Relaxed structures: AuAl2 with Ag on 3 of 7 Au sites

The cell and atoms relaxed within their starting symmetry. The learned potential PET-MAD chose the sites of any additives.

The crystal (Ag3Al14Au4), relaxed in r2SCAN:
{"group": "P-1", "cell": {"a": 7.375, "b": 7.378, "c": 7.38, "alpha": 99.57, "beta": 99.51, "gamma": 99.57}, "sites": [["Ag", "1c", 0, 0.5, 0], ["Ag", "2i", 0.2855, 0.0709, 0.1425], ["Al", "2i", 0.0356, 0.8207, 0.8917], ["Al", "2i", 0.107, 0.464, 0.6771], ["Al", "2i", 0.1788, 0.1077, 0.4655], ["Al", "2i", 0.2506, 0.7495, 0.251], ["Al", "2i", 0.3224, 0.3933, 0.0358], ["Al", "2i", 0.3924, 0.036, 0.8201], ["Al", "2i", 0.4641, 0.6784, 0.6067], ["Au", "2i", 0.143, 0.7859, 0.5713], ["Au", "2i", 0.4284, 0.3577, 0.7142]]}
